Relaxed structures from a DFT study of interstitial H in amorphous Ga-Zn oxide (Ga:Zn = 1:2)

They can include metastable forms and reference structures, such as a clean host or a free molecule. Learned potentials proposed many of the starting structures, and made any amorphous part.

A periodic cell (Ga24HO84Zn48, charge +1), relaxed in r2SCAN:
157
Lattice="12.5407 0 0 0 12.5407 0 0 0 12.5407" pbc="T T T"
O 7.004 11.538 0.027
O 11.834 0.62 0.08
Zn 11.231 7.268 0.098
Zn 2.148 11.09 0.112
Ga 7.245 7.732 0.201
O 6.837 3.078 0.411
O 0.375 10.321 0.408
O 8.953 1.283 0.581
Zn 1.013 3.919 0.558
Ga 5.61 10.489 0.57
O 9.622 6.459 0.88
O 4.551 1.45 0.952
Ga 10.194 4.709 0.999
O 1.907 5.625 1.042
Ga 11.671 11.549 1.019
O 9.983 10.897 1.055
Zn 2.684 1.085 1.185
Zn 7.056 4.808 1.242
Zn 8.386 11.955 1.293
Ga 3.22 6.924 1.354
O 11.912 4.493 1.601
Zn 12.12 1.678 1.737
O 12.219 7.403 1.736
Zn 0.753 8.952 1.712
O 1.419 2.444 1.888
O 7.37 7.936 2.043
O 2.605 8.452 2.092
Ga 8.93 2.067 2.238
O 8.915 3.941 2.167
O 2.455 11.908 2.154
O 5.317 10.042 2.324
O 4.746 6.679 2.355
Zn 5.449 2.087 2.52
Ga 0.248 5.876 2.572
O 12.243 12.296 2.64
Zn 9.199 7.342 2.668
O 4.132 3.59 2.754
Ga 5.726 8.289 2.852
O 10.583 1.734 2.966
O 7.316 1.719 3.062
O 6.623 4.838 3.119
Zn 4.108 11.333 3.09
Ga 2.343 3.373 3.228
O 7.989 11.443 3.213
Ga 4.86 5.137 3.448
O 10.008 8.85 3.528
O 0.608 9.747 3.501
O 1.53 4.96 3.588
Ga 1.244 11.496 3.555
O 5.104 0.351 3.819
Ga 8.216 4.536 3.941
Ga 6.959 0.17 4.033
Zn 2.435 8.929 3.962
O 9.224 6.002 4.1
Ga 11.212 0.427 4.182
Zn 11.774 8.573 4.225
Ga 9.058 10.235 4.205
O 12.252 6.647 4.331
O 2.883 10.777 4.525
O 5.309 8.366 4.624
O 2.501 2.451 4.82
O 10.32 11.445 4.896
O 0.406 12.39 5.042
O 4.119 5.415 5.06
Zn 1.36 5.971 5.245
Zn 4.114 1.218 5.252
Zn 10.689 6.027 5.324
O 8.189 3.446 5.415
O 2.234 7.759 5.494
O 10.697 1.351 5.741
Zn 4.207 7.218 5.685
O 8.15 9.688 5.705
O 7.366 0.594 5.781
Zn 1.276 1.344 5.881
O 5.112 2.742 5.889
Zn 3.477 3.85 5.996
Zn 6.258 9.337 5.991
O 12.232 9.155 6.149
Ga 6.863 2.391 6.202
Zn 10.014 3.038 6.18
O 11.38 4.432 6.227
Zn 11.921 11.054 6.178
Zn 9.363 0.106 6.269
Zn 3.395 11.097 6.355
O 2.964 0.473 6.666
O 1.819 4.809 6.815
O 5.34 10.878 6.835
Ga 1.386 8.653 6.898
O 9.976 6.822 7.031
Zn 8.613 8.269 7.014
O 0.582 2.188 7.447
Ga 0.2 3.959 7.375
O 6.763 8.111 7.496
Zn 6.949 11.729 7.534
O 3.995 7.115 7.572
Zn 11.304 8.161 7.585
O 2.252 10.087 7.569
O 11.464 11.603 7.939
O 8.738 12.058 7.916
O 6.815 2.102 8.052
O 9.495 3.35 8.06
Zn 10.108 5.185 8.125
O 0.556 7.49 8.089
Zn 2.716 5.943 8.174
Zn 12.05 0.835 8.407
Ga 2.702 0.892 8.464
O 9.826 9.138 8.515
Ga 5.459 7.496 8.593
Zn 4.854 10.625 8.748
Ga 9.948 11.015 8.818
O 3.405 2.53 8.925
O 11.918 4.649 8.964
Zn 5.269 2.244 9.136
Ga 8.283 2.541 9.096
O 1.203 0.197 9.286
Zn 1.923 10.901 9.322
O 3.713 12.048 9.281
Zn 0.321 6.232 9.537
O 6.642 11.165 9.539
O 5.801 6.115 9.709
O 4.953 8.938 9.67
O 2.189 5.421 9.881
O 9.357 6.069 9.923
O 11.454 1.604 10.078
Zn 9.66 8.019 10.106
Zn 2.62 3.57 10.407
O 7.567 3.658 10.385
Zn 7.462 5.534 10.395
O 8.527 1.326 10.518
Zn 11.586 3.449 10.543
H 9.766 5.543 10.637
Zn 6.71 9.54 10.555
O 9.846 11.361 10.599
O 5.51 1.291 10.833
O 1.97 9.684 10.8
Zn 7.121 12.514 10.829
Zn 0.651 1.11 11.101
Zn 4.02 0.017 11.153
Zn 0.28 9.001 11.209
Zn 10.29 0.585 11.271
O 0.183 6.917 11.32
Zn 3.797 8.955 11.271
O 0.909 3.193 11.352
Zn 4.888 5.756 11.381
O 8.239 8.602 11.38
O 10.946 8.738 11.377
O 4.217 3.938 11.543
Zn 1.918 6.215 11.659
O 2.258 0.419 11.946
Ga 8.356 2.699 11.87
O 9.997 3.793 11.919
Zn 9.593 10.025 11.951
O 3.615 7.126 12.063
Ga 5.226 2.559 12.192
O 4.063 10.846 12.179
O 6.792 5.997 12.307
O 5.817 8.838 12.295

A periodic cell (Ga24HO84Zn48, charge +1), relaxed in HSE06:
157
Lattice="12.5407 0 0 0 12.5407 0 0 0 12.5407" pbc="T T T"
O 6.995 11.54 0.037
O 11.839 0.603 0.08
Zn 11.241 7.267 0.111
Zn 2.141 11.094 0.092
Ga 7.234 7.745 0.198
O 6.845 3.085 0.404
O 0.376 10.312 0.418
O 8.947 1.287 0.591
Zn 1.019 3.919 0.574
Ga 5.604 10.491 0.572
O 9.638 6.45 0.897
O 4.55 1.474 0.955
Ga 10.195 4.702 1.011
O 1.938 5.61 1.018
O 9.982 10.903 1.042
Ga 11.671 11.538 1.02
Zn 2.689 1.081 1.186
Zn 7.062 4.811 1.235
Ga 3.222 6.92 1.349
Zn 8.384 11.952 1.299
O 11.912 4.498 1.607
Zn 12.126 1.653 1.742
O 12.252 7.395 1.732
Zn 0.773 8.95 1.724
O 1.42 2.441 1.896
O 7.355 7.941 2.037
O 2.615 8.438 2.103
Ga 8.934 2.069 2.242
O 8.921 3.937 2.182
O 2.451 11.913 2.162
O 5.307 10.043 2.321
O 4.745 6.68 2.351
Zn 5.45 2.088 2.525
Ga 0.228 5.871 2.588
O 12.235 12.281 2.641
Zn 9.177 7.343 2.678
O 4.128 3.592 2.767
Ga 5.715 8.292 2.85
O 10.584 1.719 2.961
O 7.322 1.717 3.062
O 6.617 4.836 3.109
Zn 4.106 11.342 3.097
Ga 2.339 3.378 3.228
O 7.988 11.45 3.226
Ga 4.859 5.141 3.438
O 10.005 8.853 3.518
O 0.615 9.746 3.507
O 1.529 4.967 3.577
Ga 1.24 11.494 3.553
O 5.108 0.357 3.826
Ga 8.199 4.535 3.943
Ga 6.96 0.18 4.039
Zn 2.44 8.935 3.969
O 9.198 6.001 4.107
Ga 11.206 0.421 4.182
Zn 11.772 8.575 4.217
Ga 9.057 10.232 4.202
O 12.233 6.64 4.33
O 2.88 10.783 4.525
O 5.3 8.365 4.62
O 2.501 2.46 4.817
O 10.319 11.438 4.892
O 4.127 5.414 5.049
O 0.402 12.398 5.031
Zn 1.354 5.975 5.236
Zn 4.117 1.233 5.258
Zn 10.67 6.013 5.322
O 8.176 3.45 5.416
O 2.23 7.757 5.498
O 10.67 1.343 5.726
Zn 4.208 7.209 5.687
O 8.151 9.665 5.689
O 7.357 0.605 5.785
Zn 1.282 1.345 5.879
O 5.113 2.745 5.91
Zn 3.479 3.857 5.981
Zn 6.263 9.327 5.987
O 12.234 9.157 6.146
Ga 6.861 2.398 6.214
Zn 10.006 3.032 6.182
O 11.368 4.427 6.229
Zn 11.919 11.059 6.174
Zn 9.346 0.092 6.254
Zn 3.394 11.097 6.356
O 2.966 0.475 6.667
O 1.806 4.812 6.808
O 5.343 10.866 6.839
Ga 1.38 8.653 6.894
O 9.978 6.819 7.029
Zn 8.609 8.259 7.012
O 0.564 2.192 7.429
Ga 0.191 3.96 7.368
O 6.761 8.094 7.489
O 4.003 7.101 7.573
Zn 11.305 8.157 7.571
O 2.248 10.081 7.562
Zn 6.944 11.73 7.554
O 11.472 11.604 7.938
O 8.743 12.022 7.899
O 6.816 2.115 8.062
O 9.484 3.35 8.059
Zn 10.109 5.181 8.125
O 0.558 7.495 8.09
Zn 2.702 5.947 8.161
Zn 12.06 0.837 8.415
Ga 2.715 0.886 8.464
O 9.835 9.13 8.513
Ga 5.462 7.486 8.588
Zn 4.857 10.616 8.747
Ga 9.959 11.005 8.807
O 3.406 2.519 8.932
O 11.923 4.65 8.961
Ga 8.282 2.546 9.104
Zn 5.272 2.264 9.154
O 1.215 0.208 9.286
Zn 1.919 10.904 9.31
O 3.712 12.039 9.277
Zn 0.329 6.229 9.538
O 6.632 11.177 9.547
O 5.811 6.113 9.703
O 4.961 8.928 9.665
O 2.195 5.427 9.876
O 9.358 6.073 9.923
O 11.46 1.606 10.082
Zn 9.652 8.026 10.112
Zn 2.627 3.579 10.407
O 7.582 3.658 10.395
Zn 7.465 5.531 10.402
O 8.529 1.33 10.522
Zn 11.6 3.448 10.547
H 9.766 5.552 10.634
Zn 6.702 9.547 10.557
O 9.862 11.354 10.583
O 5.505 1.296 10.84
O 1.962 9.703 10.8
Zn 7.113 12.523 10.844
Zn 4.017 0.014 11.147
Zn 0.655 1.117 11.106
Zn 0.28 8.996 11.218
Zn 10.297 0.576 11.258
O 0.194 6.929 11.315
Zn 3.794 8.963 11.262
O 0.916 3.2 11.361
Zn 4.891 5.766 11.374
O 8.231 8.609 11.381
O 10.942 8.725 11.385
O 4.237 3.939 11.527
Zn 1.926 6.221 11.654
O 2.262 0.421 11.948
Ga 8.368 2.698 11.876
O 9.999 3.792 11.933
Zn 9.602 10.027 11.94
O 3.62 7.137 12.062
Ga 5.234 2.566 12.195
O 4.064 10.848 12.178
O 6.797 6.01 12.308
O 5.816 8.85 12.293

A periodic cell (Ga24HO84Zn48, charge +1), relaxed in r2SCAN:
157
Lattice="12.5407 0 0 0 12.5407 0 0 0 12.5407" pbc="T T T"
O 7.003 11.519 0.032
O 11.838 0.593 0.081
Zn 11.189 7.227 0.051
Zn 2.154 11.088 0.126
Ga 7.237 7.736 0.213
O 6.883 3.099 0.258
O 0.384 10.32 0.41
Zn 1.014 3.906 0.566
Ga 5.598 10.48 0.565
O 8.948 1.188 0.656
O 9.617 6.41 0.901
O 4.586 1.434 0.959
Ga 10.226 4.675 1.037
O 1.903 5.617 1.026
Ga 11.665 11.524 1.031
O 9.984 10.853 1.066
Zn 2.706 1.085 1.191
Zn 7.098 4.795 1.181
Ga 3.215 6.915 1.339
Zn 8.369 11.876 1.339
O 11.94 4.475 1.644
Zn 12.127 1.663 1.737
O 12.188 7.388 1.698
Zn 0.727 8.927 1.7
O 1.428 2.43 1.897
O 7.37 7.933 2.05
O 2.588 8.441 2.074
O 8.91 3.894 2.16
O 2.464 11.909 2.163
Ga 8.941 2.025 2.292
O 4.738 6.673 2.346
O 5.312 10.036 2.323
Zn 5.422 2.067 2.562
Ga 0.26 5.89 2.564
O 12.24 12.282 2.644
Zn 9.206 7.337 2.672
O 4.124 3.572 2.76
Ga 5.717 8.28 2.845
O 10.604 1.727 2.988
O 7.303 1.71 3.078
O 6.62 4.801 3.05
Zn 4.11 11.321 3.107
Ga 2.332 3.376 3.242
O 7.973 11.434 3.268
Ga 4.867 5.127 3.425
O 0.592 9.735 3.488
O 1.568 4.992 3.581
O 9.959 8.835 3.613
Ga 1.244 11.479 3.554
O 5.096 0.348 3.849
Ga 8.197 4.522 3.914
Zn 2.413 8.903 3.947
Ga 6.952 0.178 4.081
O 9.223 5.972 4.075
Ga 11.223 0.415 4.199
Zn 11.757 8.581 4.243
O 12.245 6.659 4.305
Ga 9.036 10.239 4.288
O 2.875 10.747 4.523
O 5.303 8.336 4.616
O 2.5 2.453 4.832
O 10.314 11.453 4.936
O 0.411 12.376 5.045
O 4.202 5.381 5.071
Zn 4.104 1.212 5.285
Zn 1.301 5.949 5.258
Zn 10.685 6.012 5.308
O 8.185 3.451 5.406
O 2.221 7.734 5.477
O 10.715 1.367 5.741
Zn 4.183 7.187 5.673
O 7.361 0.62 5.825
O 8.122 9.771 5.821
Zn 1.265 1.343 5.876
O 5.096 2.708 5.982
Zn 3.479 3.857 6.01
Zn 6.241 9.27 5.996
Zn 10.048 3.085 6.127
O 11.467 4.407 6.113
Ga 6.868 2.423 6.241
O 12.248 9.156 6.157
Zn 11.934 11.049 6.199
Zn 9.389 0.147 6.314
Zn 3.395 11.071 6.352
O 2.939 0.442 6.665
O 1.821 4.8 6.808
O 5.34 10.834 6.83
Ga 1.398 8.632 6.894
O 9.999 6.834 6.973
Zn 8.61 8.25 7.07
Ga 0.189 3.947 7.362
O 0.603 2.176 7.463
O 6.748 8.047 7.488
Zn 7.01 11.601 7.471
O 3.948 7.13 7.565
Zn 11.309 8.152 7.581
O 2.25 10.071 7.571
O 11.434 11.632 7.935
O 9.575 3.334 8.018
O 8.726 12.152 7.973
O 6.843 2.278 8.119
O 0.574 7.45 8.073
Zn 10.041 5.252 8.222
Zn 2.645 5.978 8.173
Zn 12.043 0.848 8.411
Ga 2.658 0.867 8.456
O 9.837 9.166 8.501
Ga 5.423 7.459 8.582
Zn 4.863 10.611 8.747
Ga 9.927 11.025 8.818
O 3.377 2.493 8.922
O 11.912 4.628 8.942
Zn 5.225 2.179 9.077
Ga 8.408 2.475 9.06
O 1.181 0.165 9.309
Zn 1.924 10.872 9.327
O 3.706 12.032 9.265
Zn 0.269 6.214 9.545
O 6.663 11.117 9.516
O 5.767 6.05 9.679
O 4.959 8.911 9.666
O 9.315 6.158 9.788
O 2.167 5.401 9.879
O 11.428 1.608 10.077
Zn 9.695 7.969 10.089
Zn 7.524 5.852 10.306
Zn 2.626 3.564 10.399
O 8.11 3.879 10.384
H 8.984 4.32 10.444
O 8.483 1.349 10.545
Zn 11.621 3.457 10.549
Zn 6.716 9.501 10.548
O 9.78 11.369 10.603
O 5.522 1.267 10.796
O 1.975 9.661 10.804
Zn 7.128 12.461 10.816
Zn 4.013 0.001 11.131
Zn 0.656 1.1 11.11
Zn 0.281 8.991 11.22
Zn 10.324 0.544 11.267
O 0.179 6.917 11.315
Zn 3.799 8.933 11.268
O 0.922 3.17 11.36
Zn 4.902 5.721 11.386
O 8.239 8.592 11.396
O 10.947 8.747 11.368
O 4.236 3.9 11.526
Zn 1.914 6.209 11.643
Zn 9.583 10.006 11.946
O 2.273 0.42 11.955
Ga 8.475 2.598 11.976
O 10.122 3.603 12.055
O 3.621 7.099 12.05
Ga 5.237 2.516 12.174
O 4.059 10.842 12.169
O 6.789 6.011 12.272
O 5.799 8.826 12.299

A periodic cell (Ga24HO84Zn48, charge +1), relaxed in HSE06:
157
Lattice="12.5407 0 0 0 12.5407 0 0 0 12.5407" pbc="T T T"
O 6.99 11.525 0.044
O 11.838 0.578 0.08
Zn 11.199 7.223 0.063
Zn 2.144 11.091 0.106
Ga 7.224 7.752 0.21
O 6.889 3.108 0.254
O 0.381 10.311 0.418
Zn 1.023 3.904 0.579
Ga 5.589 10.485 0.568
O 8.939 1.195 0.676
O 9.634 6.396 0.919
O 4.585 1.459 0.962
O 1.936 5.6 1.004
O 9.98 10.861 1.049
Ga 11.661 11.515 1.03
Ga 10.228 4.665 1.051
Zn 2.71 1.079 1.192
Zn 7.105 4.8 1.176
Ga 3.218 6.91 1.335
Zn 8.366 11.877 1.343
O 11.942 4.476 1.648
Zn 12.133 1.638 1.742
O 12.225 7.376 1.691
Zn 0.746 8.925 1.709
O 1.43 2.427 1.904
O 7.355 7.939 2.043
O 2.598 8.426 2.083
O 8.918 3.891 2.18
O 2.459 11.913 2.169
Ga 8.945 2.028 2.306
O 4.737 6.675 2.345
O 5.302 10.038 2.321
Zn 5.426 2.067 2.566
Ga 0.244 5.882 2.577
O 12.231 12.267 2.643
Zn 9.183 7.334 2.68
O 4.123 3.574 2.772
Ga 5.708 8.285 2.845
O 10.607 1.714 2.987
O 6.617 4.802 3.044
O 7.309 1.712 3.089
Zn 4.107 11.331 3.114
Ga 2.333 3.38 3.24
O 7.973 11.443 3.281
Ga 4.869 5.131 3.416
O 0.599 9.734 3.491
Ga 1.24 11.478 3.55
O 1.568 4.995 3.568
O 9.966 8.841 3.583
O 5.1 0.354 3.857
Ga 8.182 4.522 3.921
Zn 2.418 8.909 3.95
Ga 6.953 0.187 4.088
O 9.195 5.975 4.088
Ga 11.217 0.408 4.2
Zn 11.757 8.579 4.232
O 12.231 6.65 4.303
Ga 9.039 10.232 4.273
O 2.872 10.753 4.523
O 5.299 8.339 4.614
O 2.503 2.462 4.829
O 10.314 11.441 4.927
O 0.407 12.384 5.032
O 4.209 5.382 5.06
Zn 1.303 5.954 5.246
Zn 4.109 1.229 5.291
Zn 10.672 5.992 5.304
O 8.172 3.456 5.411
O 2.221 7.734 5.479
O 10.684 1.352 5.732
Zn 4.188 7.181 5.673
O 7.35 0.629 5.832
O 8.133 9.729 5.788
Zn 1.273 1.345 5.87
O 5.098 2.713 6.004
Zn 3.482 3.866 5.999
Zn 6.252 9.267 5.994
Zn 10.041 3.07 6.138
O 11.457 4.393 6.109
O 12.252 9.157 6.151
Zn 11.93 11.051 6.191
Zn 9.365 0.123 6.295
Ga 6.868 2.431 6.255
Zn 3.393 11.072 6.352
O 2.942 0.444 6.664
O 1.809 4.804 6.801
O 5.342 10.826 6.836
Ga 1.394 8.634 6.887
O 10.007 6.826 6.97
Zn 8.612 8.234 7.06
O 0.589 2.179 7.444
Ga 0.182 3.948 7.353
O 6.751 8.041 7.488
Zn 6.992 11.61 7.51
O 3.959 7.118 7.564
Zn 11.314 8.145 7.564
O 2.249 10.065 7.565
O 11.448 11.626 7.934
O 9.563 3.336 8.025
O 8.733 12.103 7.954
O 6.846 2.287 8.132
O 0.583 7.454 8.072
Zn 10.038 5.251 8.227
Zn 2.628 5.989 8.157
Zn 12.052 0.847 8.413
Ga 2.667 0.862 8.454
O 9.85 9.153 8.496
Ga 5.428 7.452 8.576
Zn 4.855 10.599 8.747
Ga 9.945 11.008 8.805
O 3.374 2.484 8.926
O 11.918 4.629 8.936
Zn 5.224 2.2 9.093
Ga 8.4 2.496 9.077
O 1.19 0.177 9.307
Zn 1.917 10.877 9.315
O 3.703 12.027 9.26
Zn 0.28 6.211 9.545
O 6.642 11.137 9.531
O 5.775 6.05 9.672
O 4.963 8.901 9.663
O 9.311 6.159 9.787
O 2.175 5.411 9.873
O 11.434 1.61 10.076
Zn 9.682 7.972 10.092
Zn 7.525 5.846 10.319
Zn 2.631 3.575 10.394
O 8.119 3.883 10.4
Zn 11.634 3.454 10.547
H 8.987 4.326 10.463
O 8.485 1.357 10.552
Zn 6.704 9.512 10.551
O 9.803 11.36 10.584
O 5.513 1.276 10.804
O 1.965 9.681 10.804
Zn 7.113 12.477 10.835
Zn 4.007 0 11.125
Zn 0.659 1.107 11.113
Zn 10.334 0.534 11.248
Zn 0.278 8.986 11.228
O 0.191 6.926 11.309
Zn 3.793 8.942 11.26
O 0.928 3.177 11.365
Zn 4.904 5.732 11.376
O 8.226 8.6 11.394
O 10.941 8.73 11.376
O 4.252 3.904 11.511
Zn 1.923 6.215 11.639
Zn 9.591 10.006 11.932
O 2.274 0.422 11.957
Ga 8.484 2.594 11.991
O 10.117 3.606 12.066
O 3.626 7.111 12.051
Ga 5.242 2.526 12.178
O 4.058 10.845 12.168
O 6.791 6.027 12.275
O 5.797 8.842 12.298

A periodic cell (Ga24HO84Zn48, charge +1), relaxed in r2SCAN:
157
Lattice="12.5407 0 0 0 12.5407 0 0 0 12.5407" pbc="T T T"
Zn 11.191 7.217 0.035
O 11.581 0.701 0.106
Zn 2.128 11.081 0.101
O 6.964 11.587 0.085
Ga 7.233 7.736 0.198
O 6.886 3.037 0.435
O 0.332 10.379 0.395
Zn 1.027 3.941 0.54
H 9.921 1.084 0.582
Ga 5.575 10.493 0.561
O 8.955 1.233 0.758
O 9.62 6.422 0.904
O 4.545 1.449 0.964
Ga 10.2 4.684 1.025
O 1.899 5.647 1.019
Ga 11.626 11.588 1.018
O 9.954 10.891 1.052
Zn 2.677 1.083 1.185
Zn 7.079 4.81 1.252
Ga 3.214 6.95 1.331
Zn 8.303 11.775 1.418
O 11.924 4.468 1.617
O 12.191 7.393 1.683
Zn 0.685 8.963 1.673
Zn 12.127 1.74 1.772
O 1.425 2.458 1.878
O 7.376 7.957 2.04
O 2.557 8.477 2.04
O 2.449 11.91 2.148
O 8.906 3.956 2.225
O 5.303 10.046 2.32
Ga 8.885 2.116 2.42
O 4.722 6.712 2.365
Ga 0.264 5.891 2.54
Zn 5.399 2.066 2.564
O 12.242 12.345 2.621
O 4.137 3.602 2.743
Zn 9.213 7.351 2.659
Ga 5.739 8.301 2.862
O 10.572 1.745 3.008
O 7.263 1.671 3.098
O 6.613 4.855 3.122
Zn 4.086 11.314 3.096
Ga 2.348 3.389 3.222
O 7.944 11.385 3.308
Ga 4.847 5.161 3.438
O 10.018 8.863 3.516
O 0.574 9.761 3.468
Ga 1.231 11.498 3.536
O 1.566 4.992 3.557
O 5.072 0.333 3.845
Zn 2.396 8.92 3.919
Ga 8.188 4.608 3.991
Ga 6.913 0.131 4.094
O 9.217 6.049 4.13
Ga 11.219 0.435 4.212
Zn 11.773 8.562 4.227
O 12.267 6.652 4.295
Ga 9.069 10.199 4.276
O 2.856 10.759 4.52
O 5.348 8.373 4.638
O 2.516 2.464 4.807
O 10.325 11.447 4.908
O 0.407 12.391 5.031
O 4.141 5.426 5.063
Zn 1.362 5.97 5.226
Zn 4.114 1.235 5.276
Zn 10.729 5.973 5.316
O 8.192 3.438 5.407
O 2.251 7.764 5.463
Zn 4.223 7.232 5.687
O 7.356 0.595 5.816
O 10.695 1.35 5.774
O 8.19 9.649 5.773
Zn 1.296 1.346 5.85
O 5.115 2.754 5.905
Zn 3.482 3.876 6.008
Zn 6.293 9.315 6.031
O 11.482 4.343 6.063
O 12.258 9.137 6.146
Ga 6.864 2.4 6.22
Zn 10.033 3.068 6.194
Zn 11.937 11.03 6.165
Zn 9.361 0.11 6.289
Zn 3.411 11.085 6.341
O 2.968 0.46 6.661
O 1.83 4.819 6.793
O 5.351 10.867 6.846
Ga 1.417 8.652 6.88
O 10.033 6.77 6.988
Zn 8.637 8.169 7.047
Ga 0.203 3.956 7.332
O 0.646 2.191 7.428
O 6.779 8.08 7.515
O 3.998 7.126 7.574
Zn 11.347 8.087 7.567
O 2.267 10.086 7.569
Zn 6.946 11.728 7.572
O 11.474 11.605 7.915
O 8.744 12.044 7.932
O 6.816 2.097 8.071
O 9.504 3.357 8.063
O 0.636 7.433 8.057
Zn 2.628 6.032 8.152
Zn 12.091 0.836 8.318
Zn 10.012 5.239 8.298
Ga 2.703 0.896 8.453
O 9.88 9.092 8.479
Ga 5.47 7.455 8.606
Ga 9.961 10.936 8.746
Zn 4.844 10.617 8.756
O 3.412 2.522 8.942
O 11.918 4.631 8.909
Ga 8.277 2.571 9.1
Zn 5.274 2.268 9.164
O 1.204 0.192 9.274
Zn 1.925 10.898 9.321
O 3.71 12.051 9.284
Zn 0.272 6.202 9.541
O 6.63 11.179 9.569
O 5.857 6.098 9.728
O 4.963 8.927 9.664
O 2.181 5.429 9.865
O 9.348 6.134 9.855
O 11.526 1.66 9.992
Zn 9.66 7.952 10.098
Zn 2.632 3.602 10.395
O 7.54 3.687 10.375
Zn 7.612 5.616 10.361
Zn 11.543 3.511 10.535
Zn 6.718 9.519 10.536
O 9.846 11.3 10.532
O 8.545 1.35 10.578
O 1.961 9.687 10.81
Zn 10.357 0.518 10.929
O 5.508 1.29 10.853
Zn 7.104 12.521 10.865
Zn 0.661 1.18 11.055
Zn 3.986 0.037 11.151
Zn 0.265 9.001 11.194
O 0.893 3.222 11.336
O 0.189 6.926 11.3
Zn 3.8 8.945 11.258
Zn 4.945 5.737 11.379
O 8.236 8.629 11.404
O 10.943 8.737 11.367
O 4.231 3.93 11.558
Zn 1.934 6.239 11.626
Ga 8.351 2.787 11.832
Zn 9.602 10.012 11.94
O 2.197 0.43 11.953
O 10.039 3.625 12.036
O 3.637 7.116 12.047
Ga 5.243 2.559 12.216
O 4.039 10.866 12.168
O 6.801 5.99 12.327
O 5.8 8.848 12.292

A periodic cell (Ga24HO84Zn48, charge +1), relaxed in HSE06:
157
Lattice="12.5407 0 0 0 12.5407 0 0 0 12.5407" pbc="T T T"
Zn 11.201 7.219 0.048
O 11.578 0.685 0.116
Zn 2.117 11.085 0.078
O 6.957 11.583 0.094
Ga 7.224 7.747 0.195
O 6.894 3.043 0.426
O 0.33 10.371 0.404
H 9.922 1.075 0.596
Zn 1.029 3.937 0.555
Ga 5.568 10.493 0.565
O 8.962 1.227 0.767
O 9.634 6.413 0.921
O 4.545 1.471 0.968
Ga 10.199 4.678 1.036
O 1.927 5.631 1.001
O 9.95 10.888 1.041
Ga 11.621 11.575 1.022
Zn 2.681 1.079 1.187
Zn 7.084 4.812 1.246
Ga 3.214 6.945 1.328
Zn 8.302 11.767 1.423
O 11.922 4.475 1.618
O 12.223 7.387 1.679
Zn 0.706 8.963 1.685
Zn 12.134 1.711 1.78
O 1.425 2.454 1.886
O 7.36 7.96 2.034
O 2.567 8.462 2.054
O 8.911 3.949 2.237
O 2.444 11.916 2.156
O 5.293 10.046 2.318
Ga 8.892 2.114 2.419
O 4.721 6.71 2.36
Zn 5.402 2.066 2.569
Ga 0.246 5.887 2.552
O 12.231 12.328 2.624
Zn 9.19 7.35 2.67
O 4.132 3.603 2.755
Ga 5.727 8.302 2.859
O 10.574 1.732 3.006
O 7.272 1.672 3.099
O 6.608 4.851 3.114
Zn 4.084 11.325 3.102
Ga 2.345 3.394 3.222
O 7.942 11.392 3.319
Ga 4.847 5.163 3.428
O 1.559 4.994 3.546
O 10.011 8.864 3.515
O 0.581 9.761 3.474
Ga 1.228 11.497 3.535
O 5.078 0.34 3.851
Zn 2.401 8.927 3.927
Ga 8.172 4.603 3.994
Ga 6.916 0.142 4.098
O 9.192 6.044 4.136
Ga 11.214 0.43 4.214
Zn 11.771 8.564 4.219
O 12.25 6.647 4.293
Ga 9.067 10.198 4.275
O 2.855 10.766 4.521
O 5.34 8.368 4.631
O 2.516 2.471 4.805
O 10.324 11.442 4.904
O 0.405 12.4 5.02
O 4.146 5.424 5.05
Zn 1.355 5.973 5.217
Zn 4.117 1.25 5.28
Zn 10.71 5.966 5.31
O 8.178 3.443 5.411
O 2.246 7.762 5.467
Zn 4.221 7.222 5.687
O 7.348 0.604 5.817
O 10.671 1.343 5.761
O 8.187 9.639 5.761
Zn 1.303 1.348 5.851
O 5.117 2.759 5.921
Zn 3.482 3.884 5.995
Zn 6.295 9.303 6.025
O 11.467 4.343 6.068
O 12.261 9.142 6.141
Ga 6.862 2.405 6.23
Zn 10.027 3.061 6.198
Zn 11.937 11.036 6.161
Zn 9.347 0.098 6.277
Zn 3.412 11.084 6.343
O 2.973 0.463 6.661
O 1.817 4.823 6.787
O 5.356 10.857 6.849
Ga 1.411 8.652 6.876
O 10.036 6.775 6.982
Zn 8.634 8.169 7.047
Ga 0.194 3.96 7.325
O 0.624 2.198 7.41
O 6.776 8.063 7.505
O 4.003 7.115 7.574
Zn 11.346 8.092 7.553
O 2.264 10.08 7.562
Zn 6.948 11.723 7.586
O 11.485 11.605 7.914
O 8.752 12.018 7.919
O 6.818 2.11 8.078
O 9.5 3.356 8.067
Zn 2.616 6.037 8.14
O 0.636 7.444 8.061
Zn 12.102 0.838 8.328
Zn 10.012 5.242 8.294
Ga 2.723 0.889 8.453
O 9.887 9.093 8.477
Ga 5.471 7.448 8.599
Ga 9.976 10.935 8.741
Zn 4.853 10.608 8.754
O 3.417 2.512 8.948
O 11.924 4.634 8.907
Ga 8.277 2.576 9.104
Zn 5.283 2.296 9.185
O 1.221 0.205 9.271
Zn 1.924 10.901 9.307
O 3.712 12.04 9.281
Zn 0.283 6.202 9.542
O 6.626 11.187 9.575
O 5.857 6.096 9.719
O 4.97 8.918 9.66
O 9.335 6.144 9.836
O 2.188 5.435 9.861
O 11.53 1.652 10.003
Zn 9.648 7.958 10.1
Zn 2.642 3.611 10.391
O 7.544 3.685 10.376
Zn 7.609 5.613 10.357
Zn 11.565 3.502 10.529
Zn 6.709 9.525 10.541
O 9.868 11.299 10.521
O 8.546 1.356 10.582
O 1.952 9.706 10.81
Zn 10.354 0.519 10.944
O 5.505 1.294 10.861
Zn 7.096 12.528 10.878
Zn 3.985 0.031 11.146
Zn 0.672 1.186 11.052
Zn 0.263 8.993 11.199
Zn 3.797 8.952 11.25
O 0.904 3.226 11.342
O 0.201 6.934 11.297
Zn 4.95 5.748 11.375
O 8.227 8.635 11.406
O 10.938 8.722 11.37
O 4.251 3.929 11.545
Zn 1.941 6.241 11.625
Ga 8.357 2.792 11.83
Zn 9.611 10.012 11.925
O 2.202 0.431 11.954
O 10.033 3.629 12.045
O 3.64 7.126 12.048
Ga 5.25 2.562 12.219
O 4.039 10.866 12.169
O 6.806 6.003 12.328
O 5.799 8.858 12.292
